Relaxed structures from a DFT study of interstitial H in amorphous In-Ga-Zn oxide (In:Ga:Zn = 10:1:1)

They can include metastable forms and reference structures, such as a clean host or a free molecule. Learned potentials proposed many of the starting structures, and made any amorphous part.

A periodic cell (Ga6HIn60O105Zn6, charge -1), relaxed in r2SCAN:
178
Lattice="13.3636 0 0 0 13.3636 0 0 0 13.3636" pbc="T T T"
O 0.463 1.858 0.022
In 6.326 9.992 0.117
In 4.264 3.322 0.202
O 3.432 8.146 0.21
In 10.658 3.6 0.321
O 0.926 6.138 0.578
In 8.168 6.412 0.622
O 11.13 1.587 0.947
O 4.287 5.525 0.908
O 2.241 13.021 0.866
O 1.449 9.858 0.965
In 7.627 3.292 1.11
O 12.517 4.192 1.083
O 6.682 8.175 1.25
O 4.551 10.65 1.241
Zn 8.275 12.624 1.193
O 2.558 3.111 1.386
O 10.109 9.776 1.403
In 2.685 6.796 1.589
In 12.888 9.463 1.586
O 7.402 10.992 1.706
O 7.897 1.176 1.768
O 5.642 2.88 1.84
O 4.679 0.089 1.857
In 12.948 2.235 1.976
O 7.125 5.151 1.955
O 10.09 12.742 2.042
O 12.274 7.652 2.231
In 2.74 1.181 2.292
O 9.585 3.381 2.253
In 8.27 9.157 2.508
In 2.826 10.091 2.475
Zn 5.198 4.706 2.592
In 13.061 5.757 2.576
O 8.874 7.095 2.627
In 9.845 1.31 2.835
Zn 5.493 7.92 2.816
In 6.128 1.056 2.916
O 12.586 10.983 2.941
O 3.626 8.179 3.021
In 5.639 11.26 2.959
In 10.544 11.048 3.1
O 0.848 1.183 3.238
O 1.646 6.369 3.347
O 0.431 3.901 3.446
Zn 10.715 7.542 3.354
O 11.632 2.193 3.759
O 5.579 6.221 3.825
O 6.481 9.377 3.825
O 3.744 11.377 3.845
O 11.375 5.79 3.906
In 7.689 5.951 3.93
O 9.795 9.177 4.036
O 6.71 12.603 4.025
O 4.102 3.831 4.1
O 1.516 9.5 4.056
In 10.497 3.983 4.195
O 3.558 1.079 4.278
In 2.221 4.59 4.318
O 8.474 4.227 4.691
In 0.135 10.817 4.81
O 9.189 1.202 4.913
O 6.152 1.646 4.888
In 0.111 2.346 4.906
Ga 3.127 12.75 4.893
In 2.531 7.908 4.953
O 10.246 11.604 5.081
Ga 4.519 2.481 5.309
O 1.403 12.43 5.326
O 12.223 9.324 5.559
O 3.122 5.988 5.74
In 7.678 2.708 5.844
In 5.209 5.73 5.884
O 7.002 6.955 5.902
In 6.305 8.99 5.888
Ga 9.634 13.072 5.938
In 6.271 12.794 6.03
O 1.352 3.732 6.089
In 10.229 9.669 6.078
O 11.312 3.741 6.171
O 5.815 3.743 6.333
O 0.893 7.303 6.261
O 4.16 8.774 6.271
H 12.654 11.667 6.377
O 4.144 12.529 6.426
O 13.293 1.441 6.787
Ga 12.794 8.168 6.849
O 8.312 9.102 6.853
O 8.164 12.55 6.93
O 3.65 2.256 6.965
O 6.08 10.768 7.011
In 11.169 2.011 7.26
In 1.614 5.631 7.343
O 11.073 7.522 7.281
In 0.552 12.675 7.267
O 10.745 0.029 7.391
O 8.99 5.341 7.389
O 8.833 2.33 7.534
In 11.141 5.43 7.473
In 3.921 10.571 7.501
O 6.179 0.884 7.593
In 1.593 2.489 7.86
In 8.127 7.129 7.874
O 5.069 5.712 7.965
O 10.334 10.396 8.116
O 1.861 10.806 8.069
In 4.191 0.487 8.174
O 13.118 5.093 8.233
In 8.06 10.788 8.158
In 4.715 3.665 8.282
O 2.033 0.394 8.396
O 13.063 8.865 8.54
O 2.621 4.256 8.746
In 7.956 0.736 8.758
O 2.388 6.959 8.863
In 8.627 3.92 8.973
In 4.528 7.378 9.006
O 6.535 7.916 8.967
O 11.666 2.248 9.236
O 13.039 12.519 9.216
In 1.594 8.903 9.344
O 4.092 12.049 9.258
In 11.001 12.107 9.275
In 11.152 8.8 9.389
O 3.818 9.321 9.364
O 10.642 4.822 9.507
O 8.972 12.379 9.537
O 6.395 3.448 9.574
O 4.125 1.993 9.71
O 9.21 7.989 9.711
O 0.819 2.513 9.924
O 6.992 10.54 9.931
In 2.002 12.013 9.935
In 12.597 4.084 10.041
O 8.097 5.577 10.1
Zn 13.079 0.875 10.169
O 8.81 2.18 10.23
O 6.726 0.211 10.405
In 2.384 5.553 10.551
In 4.986 10.749 10.636
Ga 10.531 2.001 10.716
O 11.747 7.255 10.802
In 7.404 8.517 10.79
O 4.475 6.101 10.88
In 9.903 6.242 10.924
O 1.05 10.353 10.891
O 11.047 10.412 10.911
In 6.39 4.993 11.043
O 11.297 0.351 11.11
In 5.804 1.852 11.061
In 2.538 1.967 11.073
O 1.415 0.176 11.317
O 1.692 7.753 11.324
In 7.866 11.992 11.323
O 0.441 5.127 11.437
O 11.339 3.311 11.736
O 5.502 8.969 11.784
Zn 12.761 10.714 11.789
O 3.32 11.281 11.871
O 2.785 3.877 11.996
In 13.263 7.124 12.221
O 6.895 6.653 12.264
O 8.237 9.835 12.271
O 4.16 1.319 12.438
O 5.983 11.797 12.401
O 6.105 3.442 12.463
In 2.328 9.516 12.461
In 10.233 9.258 12.725
In 4.946 7.092 12.777
O 9.692 7.217 12.788
O 9.024 12.791 12.807
O 12.416 9.04 12.941
Ga 0.865 0.051 13.111
O 8.838 4.449 13.143
O 12.809 12.2 13.116
In 10.987 13.202 13.2
In 1.036 4.01 13.295
In 4.18 12.605 13.356

A periodic cell (Ga6HIn60O105Zn6, charge -1), relaxed in HSE06:
178
Lattice="13.3636 0 0 0 13.3636 0 0 0 13.3636" pbc="T T T"
O 0.45 1.865 0.017
In 6.342 9.997 0.12
In 4.274 3.302 0.187
O 3.418 8.134 0.204
In 10.667 3.585 0.327
O 0.926 6.124 0.561
In 8.15 6.401 0.627
O 2.246 13.039 0.833
O 11.13 1.582 0.948
O 4.279 5.524 0.909
O 1.462 9.865 0.977
O 12.523 4.179 1.079
In 7.664 3.286 1.198
O 4.572 10.65 1.248
Zn 8.304 12.617 1.204
O 2.572 3.082 1.346
O 6.697 8.191 1.263
O 10.079 9.766 1.414
In 2.682 6.781 1.579
In 12.921 9.435 1.599
O 7.403 10.992 1.721
O 4.669 0.127 1.824
O 7.903 1.164 1.807
O 5.665 2.881 1.823
In 12.946 2.233 1.97
O 7.133 5.152 1.982
O 10.106 12.738 2.067
O 12.294 7.641 2.24
In 2.742 1.174 2.275
O 9.605 3.348 2.289
In 8.271 9.152 2.517
In 2.847 10.071 2.473
Zn 5.19 4.702 2.587
In 13.065 5.739 2.569
O 8.858 7.095 2.643
Zn 5.495 7.911 2.82
In 6.114 1.046 2.91
In 9.863 1.292 2.856
O 12.583 10.94 2.95
O 3.623 8.163 3.014
In 5.649 11.236 2.966
In 10.552 11.035 3.1
O 0.854 1.185 3.213
O 1.642 6.359 3.327
Zn 10.712 7.526 3.333
O 0.451 3.895 3.441
O 11.651 2.196 3.77
O 5.59 6.212 3.84
O 6.483 9.375 3.835
O 3.744 11.387 3.81
O 11.375 5.764 3.867
In 7.687 5.951 3.939
O 9.806 9.176 4.043
O 6.645 12.609 4.046
O 4.07 3.824 4.08
O 1.531 9.5 4.055
In 10.505 3.975 4.209
O 3.554 1.066 4.267
In 2.214 4.607 4.329
O 8.489 4.254 4.713
In 0.151 10.809 4.804
O 9.196 1.202 4.912
O 6.155 1.686 4.858
In 0.145 2.331 4.88
Ga 3.134 12.738 4.884
In 2.531 7.915 4.954
O 10.236 11.605 5.076
Ga 4.512 2.485 5.288
O 1.413 12.411 5.326
O 12.239 9.363 5.614
O 3.116 6.002 5.731
In 7.67 2.725 5.825
In 5.202 5.747 5.891
O 6.981 6.979 5.92
In 6.294 9.001 5.887
Ga 9.628 13.074 5.935
O 1.353 3.733 6.083
In 10.236 9.688 6.078
In 6.263 12.763 6.05
O 11.261 3.76 6.199
O 4.153 8.807 6.242
O 5.801 3.761 6.318
O 0.906 7.324 6.281
H 12.645 11.705 6.355
O 4.138 12.503 6.424
O 13.296 1.454 6.76
Ga 12.803 8.178 6.876
O 8.315 9.119 6.859
O 8.162 12.535 6.921
O 3.656 2.251 6.951
O 6.076 10.753 7.025
In 0.539 12.691 7.249
In 11.178 2.022 7.253
In 1.615 5.646 7.349
O 11.09 7.518 7.279
O 10.724 0.059 7.389
O 8.982 5.381 7.438
O 8.786 2.349 7.524
In 11.135 5.442 7.495
In 3.912 10.559 7.51
O 6.166 0.838 7.596
In 1.601 2.491 7.841
In 8.129 7.17 7.868
O 5.016 5.721 7.954
O 10.333 10.397 8.123
O 1.865 10.789 8.091
In 4.176 0.475 8.158
O 13.122 5.102 8.225
In 8.062 10.798 8.162
In 4.712 3.667 8.259
O 2.024 0.389 8.368
O 13.064 8.841 8.577
O 2.621 4.253 8.724
In 7.953 0.748 8.75
O 2.38 6.953 8.896
In 8.619 3.933 8.972
In 4.526 7.362 9.04
O 6.543 7.854 9.023
O 11.678 2.271 9.22
O 13.015 12.532 9.187
O 4.083 12.046 9.266
In 10.99 12.111 9.263
In 11.151 8.81 9.407
In 1.594 8.904 9.372
O 3.833 9.307 9.359
O 10.661 4.835 9.511
O 8.967 12.386 9.529
O 6.372 3.472 9.556
O 4.116 1.983 9.682
O 9.213 7.982 9.712
O 0.831 2.516 9.898
O 6.997 10.541 9.931
In 1.999 12.014 9.919
In 12.61 4.092 10.027
Zn 13.079 0.881 10.146
O 8.828 2.192 10.192
O 8.127 5.518 10.187
O 6.758 0.247 10.418
In 2.389 5.513 10.533
In 4.988 10.738 10.637
Ga 10.54 2.031 10.695
O 11.737 7.275 10.838
In 7.414 8.525 10.803
O 4.458 6.096 10.887
In 9.914 6.251 10.922
O 1.058 10.382 10.9
O 11.047 10.403 10.917
In 5.782 1.862 11.033
In 2.543 1.962 11.05
O 11.288 0.379 11.095
In 6.379 4.991 11.05
O 1.42 0.182 11.294
O 1.68 7.797 11.339
In 7.862 12.008 11.319
O 0.456 5.134 11.417
O 11.332 3.328 11.734
O 5.518 8.97 11.795
Zn 12.758 10.711 11.802
O 3.342 11.263 11.883
O 2.772 3.858 11.981
In 13.278 7.127 12.213
O 6.864 6.633 12.293
O 8.245 9.828 12.27
O 4.157 1.308 12.404
O 6.058 3.439 12.418
O 5.991 11.791 12.393
In 2.328 9.531 12.473
In 10.23 9.241 12.748
In 4.928 7.095 12.769
O 9.662 7.209 12.789
O 9.044 12.755 12.809
O 12.411 9.041 12.967
Ga 0.867 0.067 13.09
O 12.801 12.234 13.094
O 8.838 4.416 13.218
In 10.989 13.227 13.169
In 1.043 4 13.286
In 4.186 12.607 13.346

A periodic cell (Ga6HIn60O105Zn6, charge -1), relaxed in r2SCAN:
178
Lattice="13.3636 0 0 0 13.3636 0 0 0 13.3636" pbc="T T T"
In 4.213 12.606 0.005
In 6.348 9.968 0.132
O 3.522 8.153 0.197
In 4.223 3.223 0.271
In 10.645 3.624 0.33
O 0.955 6.127 0.583
In 8.181 6.401 0.619
O 2.227 12.976 0.704
O 11.087 1.608 0.95
O 4.258 5.495 0.917
O 1.513 9.737 1.014
In 7.607 3.295 1.111
O 12.514 4.194 1.086
O 6.749 8.156 1.246
Zn 8.266 12.592 1.222
O 4.598 10.707 1.281
O 2.496 2.949 1.404
O 10.149 9.757 1.409
In 2.701 6.856 1.587
In 12.923 9.402 1.553
O 7.44 10.934 1.745
O 7.88 1.158 1.758
O 4.592 0.117 1.893
O 5.65 2.88 1.873
In 12.924 2.237 1.982
O 7.123 5.166 1.956
O 10.093 12.741 2.049
O 12.313 7.614 2.248
O 9.558 3.399 2.255
In 2.593 0.888 2.365
In 8.384 9.097 2.513
In 2.889 10.209 2.52
Zn 5.198 4.723 2.582
In 13.108 5.724 2.581
O 8.941 7.042 2.647
In 9.822 1.322 2.824
Zn 5.543 7.897 2.795
O 12.599 10.983 2.824
In 6.104 1.021 2.89
O 3.688 8.207 2.999
In 5.747 11.072 3.076
In 10.578 11.05 3.103
O 0.694 1.109 3.276
O 1.695 6.341 3.349
O 0.454 3.862 3.438
Zn 10.77 7.465 3.388
O 2.386 12.068 3.395
O 11.59 2.211 3.777
O 5.59 6.221 3.834
O 11.441 5.747 3.95
In 7.693 5.953 3.943
O 6.691 9.212 3.855
O 1.595 9.426 4.035
O 6.719 12.591 3.996
O 9.984 9.138 4.064
O 4.166 3.894 4.172
In 10.472 3.982 4.219
H 4.384 10.656 4.158
In 2.241 4.546 4.31
O 3.325 1.203 4.411
In 0.38 10.961 4.515
O 8.447 4.212 4.705
O 9.14 1.2 4.891
O 6.069 1.585 4.881
In 0.075 2.351 4.936
In 2.607 7.873 4.933
Ga 2.823 12.883 4.971
O 10.202 11.606 5.062
Ga 4.471 2.469 5.33
O 1.089 12.532 5.614
In 7.641 2.651 5.801
O 3.121 5.971 5.757
In 5.21 5.663 5.866
O 6.996 6.921 5.93
In 6.324 8.963 5.906
O 12.48 9.942 5.884
Ga 9.619 13.082 5.922
In 6.223 12.78 5.994
O 1.334 3.756 6.089
In 10.333 9.684 6.098
O 11.322 3.756 6.188
O 0.952 7.426 6.274
O 4.184 8.761 6.298
O 4.018 12.478 6.327
O 5.83 3.69 6.368
Ga 12.937 8.432 6.837
O 8.338 9.123 6.835
O 13.297 1.482 6.863
O 8.145 12.59 6.919
O 3.628 2.268 7.009
O 11.201 7.679 7.027
O 6.066 10.788 6.979
O 10.829 0.003 7.315
In 11.163 2.024 7.277
O 9.083 5.427 7.34
In 1.62 5.689 7.335
In 11.217 5.553 7.388
O 8.818 2.328 7.505
In 3.906 10.561 7.5
In 0.526 12.716 7.507
O 6.131 0.841 7.571
In 1.588 2.538 7.878
In 8.128 7.153 7.858
O 5.08 5.7 7.95
O 10.327 10.417 8.145
In 8.056 10.813 8.12
In 4.164 0.482 8.167
O 13.137 5.159 8.216
O 1.845 10.852 8.153
In 4.719 3.666 8.311
O 2.05 0.428 8.516
O 13.086 8.856 8.628
In 7.9 0.78 8.758
O 2.62 4.277 8.755
In 8.687 3.959 8.898
O 2.404 6.964 8.888
In 4.543 7.361 8.997
O 6.544 7.929 8.963
O 4.157 12.029 9.227
O 11.649 2.261 9.254
In 10.934 12.131 9.31
O 12.95 12.518 9.29
O 10.679 4.877 9.429
In 11.168 8.839 9.422
In 1.618 8.894 9.414
O 3.83 9.315 9.363
O 8.935 12.43 9.52
O 6.41 3.43 9.575
O 4.134 1.992 9.719
O 9.245 7.98 9.685
O 0.799 2.547 9.937
O 7.034 10.535 9.918
In 12.596 4.123 10.019
In 2.122 11.991 10.041
O 8.117 5.573 10.064
Zn 13.048 0.915 10.225
O 8.801 2.231 10.195
O 6.719 0.22 10.418
In 2.404 5.531 10.566
In 5.036 10.714 10.624
Ga 10.505 2.052 10.732
O 11.762 7.259 10.802
In 7.435 8.502 10.786
O 4.502 6.064 10.862
In 9.928 6.228 10.906
O 1.073 10.36 10.947
O 11.034 10.433 10.931
O 11.258 0.401 11.142
In 5.795 1.856 11.081
In 2.535 1.965 11.057
In 6.444 4.946 11.059
O 1.379 0.19 11.279
In 7.867 11.998 11.322
O 0.455 5.122 11.439
O 1.722 7.748 11.359
O 11.284 3.405 11.716
O 5.542 8.95 11.78
Zn 12.762 10.717 11.79
O 3.369 11.268 11.844
O 2.791 3.848 12.019
O 6.92 6.629 12.247
In 13.283 7.101 12.223
O 8.255 9.82 12.27
O 4.166 1.287 12.426
O 6.007 11.775 12.413
O 6.084 3.425 12.499
In 2.365 9.511 12.498
In 10.242 9.245 12.728
In 4.964 7.032 12.754
O 9.706 7.199 12.776
O 9.008 12.76 12.829
O 12.423 9.021 12.922
Ga 0.813 0.065 13.063
O 8.814 4.441 13.134
O 12.772 12.203 13.095
In 10.961 13.209 13.222
In 1.056 3.978 13.322
O 0.366 1.849 13.351

A periodic cell (Ga6HIn60O105Zn6, charge -1), relaxed in HSE06:
178
Lattice="13.3636 0 0 0 13.3636 0 0 0 13.3636" pbc="T T T"
In 6.361 9.98 0.137
O 3.497 8.147 0.189
In 4.239 3.184 0.257
In 10.659 3.609 0.332
O 0.953 6.118 0.571
In 8.164 6.394 0.624
O 2.235 12.99 0.666
O 11.092 1.6 0.95
O 4.251 5.51 0.922
O 1.517 9.761 1.03
O 12.524 4.182 1.082
In 7.648 3.295 1.192
Zn 8.292 12.591 1.229
O 6.754 8.174 1.258
O 4.614 10.725 1.288
O 2.513 2.932 1.36
O 10.128 9.75 1.421
In 2.698 6.848 1.584
In 12.939 9.393 1.555
O 4.604 0.203 1.815
O 7.89 1.152 1.793
O 7.444 10.935 1.76
O 5.677 2.893 1.857
In 12.928 2.235 1.973
O 7.135 5.172 1.982
O 10.107 12.737 2.069
In 2.609 0.867 2.349
O 9.584 3.368 2.286
O 12.347 7.621 2.273
In 8.379 9.09 2.517
In 2.9 10.221 2.526
Zn 5.19 4.726 2.574
In 13.111 5.713 2.573
O 8.928 7.046 2.659
In 9.844 1.306 2.84
Zn 5.535 7.893 2.804
In 6.097 1.025 2.886
O 12.595 10.931 2.862
O 3.674 8.204 2.993
In 5.755 11.046 3.081
In 10.575 11.041 3.106
O 0.711 1.111 3.242
O 1.687 6.344 3.337
O 2.502 12.109 3.342
O 0.477 3.86 3.43
Zn 10.771 7.462 3.369
O 11.616 2.211 3.79
O 5.602 6.217 3.849
O 11.438 5.725 3.901
O 6.7 9.205 3.864
In 7.692 5.957 3.951
O 6.636 12.6 4.008
O 9.979 9.141 4.072
O 1.651 9.479 4.085
O 4.136 3.895 4.154
In 10.487 3.974 4.227
H 4.407 10.593 4.166
In 2.233 4.572 4.322
O 3.324 1.198 4.413
In 0.322 10.889 4.574
O 8.468 4.239 4.718
O 9.143 1.196 4.884
O 6.08 1.627 4.858
In 0.123 2.326 4.901
In 2.611 7.885 4.94
Ga 2.84 12.865 4.952
O 10.225 11.605 5.069
Ga 4.466 2.476 5.31
O 1.106 12.466 5.593
In 7.639 2.677 5.784
O 3.115 5.987 5.753
In 5.204 5.681 5.873
O 6.976 6.944 5.949
In 6.308 8.973 5.9
O 12.454 9.896 5.924
Ga 9.606 13.079 5.912
In 6.208 12.757 6.006
O 1.334 3.754 6.081
In 10.316 9.68 6.103
O 11.268 3.774 6.216
O 0.959 7.435 6.29
O 4.179 8.78 6.292
O 4.008 12.461 6.333
O 5.82 3.713 6.352
O 13.315 1.47 6.821
O 8.326 9.132 6.85
Ga 12.918 8.387 6.873
O 8.136 12.562 6.896
O 3.64 2.268 6.999
O 11.19 7.649 7.027
O 6.057 10.775 6.989
O 10.779 0.041 7.317
In 11.189 2.029 7.262
In 1.62 5.7 7.343
O 9.058 5.453 7.397
In 11.194 5.546 7.419
O 8.77 2.347 7.497
In 3.901 10.555 7.509
In 0.583 12.705 7.494
O 6.125 0.799 7.572
In 1.599 2.538 7.852
O 5.028 5.712 7.941
In 8.116 7.184 7.859
O 10.321 10.408 8.15
In 8.047 10.82 8.124
In 4.164 0.477 8.158
O 13.134 5.168 8.207
O 1.852 10.858 8.177
In 4.718 3.672 8.287
O 2.062 0.433 8.499
In 7.906 0.789 8.744
O 2.62 4.276 8.731
O 13.076 8.828 8.656
In 8.673 3.966 8.906
O 2.389 6.959 8.919
In 4.532 7.351 9.025
O 6.544 7.87 9.025
O 11.664 2.286 9.232
O 4.16 12.026 9.237
O 12.919 12.541 9.223
In 10.921 12.138 9.272
O 10.692 4.885 9.443
In 1.607 8.895 9.442
O 3.829 9.306 9.358
In 11.159 8.853 9.454
O 8.928 12.43 9.506
O 6.386 3.458 9.564
O 4.13 1.992 9.691
O 9.243 7.975 9.692
O 0.811 2.55 9.903
O 7.037 10.534 9.921
In 12.61 4.131 10.006
In 2.147 11.986 10.056
Zn 13.05 0.916 10.184
O 8.821 2.235 10.161
O 8.142 5.518 10.15
O 6.753 0.258 10.424
In 2.408 5.49 10.547
In 5.04 10.696 10.625
Ga 10.519 2.076 10.706
O 11.748 7.277 10.841
In 7.441 8.507 10.806
O 4.479 6.067 10.871
In 9.934 6.237 10.907
O 11.03 10.43 10.939
In 2.538 1.963 11.028
O 1.072 10.388 10.953
O 11.255 0.422 11.118
In 5.779 1.869 11.051
In 6.424 4.949 11.068
O 1.38 0.196 11.253
In 7.861 12.017 11.314
O 0.47 5.131 11.418
O 1.701 7.798 11.373
O 11.284 3.411 11.715
O 5.554 8.954 11.796
Zn 12.752 10.722 11.803
O 3.381 11.25 11.844
O 2.78 3.83 12
In 13.294 7.101 12.216
O 6.885 6.613 12.278
O 8.26 9.815 12.273
O 4.161 1.276 12.379
O 6.009 11.77 12.399
O 6.041 3.423 12.46
In 2.352 9.528 12.514
In 10.235 9.233 12.749
In 4.941 7.038 12.753
O 9.672 7.199 12.777
O 9.025 12.73 12.825
O 12.414 9.024 12.943
Ga 0.816 0.083 13.043
O 12.764 12.237 13.08
O 8.821 4.415 13.204
In 10.961 13.236 13.185
O 0.361 1.858 13.347
In 1.076 3.969 13.322
In 4.218 12.614 13.35

A periodic cell (Ga6HIn60O105Zn6, charge -1), relaxed in r2SCAN:
178
Lattice="13.3636 0 0 0 13.3636 0 0 0 13.3636" pbc="T T T"
In 10.936 12.829 0.029
In 6.283 10.002 0.122
In 4.281 3.304 0.211
In 10.653 3.462 0.281
O 3.435 8.132 0.259
O 0.927 6.056 0.567
In 8.185 6.569 0.714
O 10.762 10.607 0.754
O 2.263 13.029 0.831
O 11.145 1.421 0.93
O 4.303 5.514 0.909
O 1.428 9.953 0.883
O 12.522 4.086 1.017
In 7.654 3.38 1.078
In 12.774 9.974 1.219
O 4.431 10.653 1.194
Zn 8.167 12.705 1.155
O 6.717 8.245 1.335
O 2.572 3.074 1.377
In 2.679 6.744 1.592
O 7.18 11.151 1.64
O 7.875 1.269 1.723
O 4.686 0.092 1.885
In 12.914 2.124 1.941
O 5.665 2.951 1.854
O 7.21 5.234 1.988
O 9.905 12.723 2.145
O 9.621 3.355 2.217
In 2.715 1.15 2.295
O 12.604 7.925 2.279
In 13.112 5.643 2.429
In 2.74 10.026 2.433
Zn 5.228 4.733 2.609
In 8.105 9.415 2.716
In 9.826 1.295 2.829
O 8.915 7.306 2.842
Zn 5.457 7.941 2.834
In 6.16 1.109 2.892
O 12.481 11.23 2.855
In 5.428 11.418 2.904
O 3.579 8.152 3.037
H 13.213 8.184 3.002
In 10.389 10.912 3.075
O 0.808 1.066 3.206
O 1.597 6.32 3.329
O 0.457 3.806 3.395
Zn 10.812 7.529 3.423
O 11.414 5.73 3.619
O 11.623 2.167 3.77
O 5.585 6.231 3.834
O 3.499 11.427 3.782
O 1.335 9.327 3.919
O 6.273 9.484 3.856
In 7.72 6.014 3.99
O 6.624 12.613 4.019
O 4.09 3.837 4.119
In 10.519 3.969 4.179
O 3.382 1.073 4.346
In 2.19 4.555 4.32
O 11.093 9.139 4.343
In 13.33 10.684 4.601
O 8.496 4.246 4.684
O 9.137 1.209 4.904
O 6.096 1.66 4.863
In 0.133 2.26 4.87
Ga 2.921 12.734 4.932
In 2.52 7.917 4.963
O 10.212 11.569 5.095
Ga 4.468 2.461 5.309
O 1.176 12.278 5.378
O 3.072 5.985 5.735
In 7.658 2.708 5.808
In 5.175 5.705 5.873
O 6.958 6.976 5.928
In 6.276 9.011 5.895
Ga 9.604 13.062 5.906
In 6.222 12.784 6.015
O 1.304 3.72 6.083
O 11.293 3.796 6.181
O 4.118 8.797 6.245
In 10.409 9.726 6.202
O 5.805 3.731 6.336
O 0.888 7.438 6.297
O 4.048 12.492 6.388
O 12.643 10.219 6.471
O 13.304 1.364 6.755
O 8.346 9.132 6.782
O 8.131 12.579 6.92
O 3.62 2.248 6.968
Ga 12.965 8.461 7.03
O 6.059 10.777 7.024
In 11.189 2.006 7.223
O 11.22 7.701 7.203
O 10.778 0.004 7.321
In 1.589 5.646 7.335
In 0.569 12.475 7.328
O 9.066 5.445 7.388
O 8.814 2.354 7.51
In 11.192 5.536 7.489
In 3.911 10.559 7.496
O 6.133 0.883 7.554
In 1.567 2.446 7.837
O 5.06 5.694 7.949
In 8.131 7.189 7.862
O 1.863 10.769 8.106
In 8.056 10.802 8.135
In 4.167 0.473 8.155
O 13.122 5.106 8.242
O 10.276 10.375 8.211
In 4.713 3.647 8.287
O 2.024 0.335 8.396
In 7.917 0.757 8.728
O 2.606 4.229 8.726
O 13.123 8.687 8.835
O 2.43 6.923 8.853
In 8.703 3.921 8.958
In 4.559 7.339 9.025
O 6.547 7.914 8.986
O 11.648 2.166 9.224
O 4.131 12.023 9.215
O 13.009 12.44 9.169
In 10.956 12.118 9.298
In 11.132 8.73 9.43
In 1.698 8.854 9.421
O 3.864 9.298 9.356
O 10.656 4.815 9.494
O 8.934 12.411 9.514
O 6.383 3.442 9.593
O 4.12 1.967 9.701
O 9.202 7.942 9.756
O 0.804 2.47 9.899
O 7.02 10.526 9.929
In 12.567 4.019 10.03
In 2.087 11.991 9.967
Zn 13.071 0.81 10.15
O 8.119 5.526 10.126
O 8.825 2.149 10.205
O 6.682 0.202 10.362
In 2.404 5.498 10.528
In 5.024 10.749 10.614
Ga 10.527 1.843 10.731
O 11.691 7.133 10.823
In 7.409 8.519 10.818
O 4.504 6.065 10.884
O 1.131 10.329 10.89
O 11.054 10.399 10.854
In 9.87 6.155 11.045
O 11.314 0.204 11.111
In 2.535 1.95 11.052
In 5.81 1.853 11.055
In 6.426 4.974 11.082
O 1.418 0.155 11.282
O 1.795 7.686 11.349
In 7.855 12.023 11.319
O 0.454 5.068 11.405
Zn 12.794 10.671 11.638
O 11.325 3.202 11.704
O 5.478 8.96 11.796
O 3.34 11.292 11.823
O 2.812 3.849 11.984
In 13.306 7.073 12.146
O 6.91 6.667 12.305
O 8.22 9.847 12.296
O 4.175 1.319 12.435
O 5.957 11.799 12.363
O 6.151 3.425 12.496
In 2.384 9.511 12.467
In 10.263 9.298 12.592
In 4.928 7.073 12.765
O 12.51 8.934 12.77
O 8.964 12.911 12.784
O 9.716 7.296 12.874
Ga 0.875 0.016 13.075
O 8.925 4.554 13.135
O 12.906 12.089 13.086
In 1.045 3.929 13.259
In 4.179 12.614 13.331
O 0.483 1.814 13.354
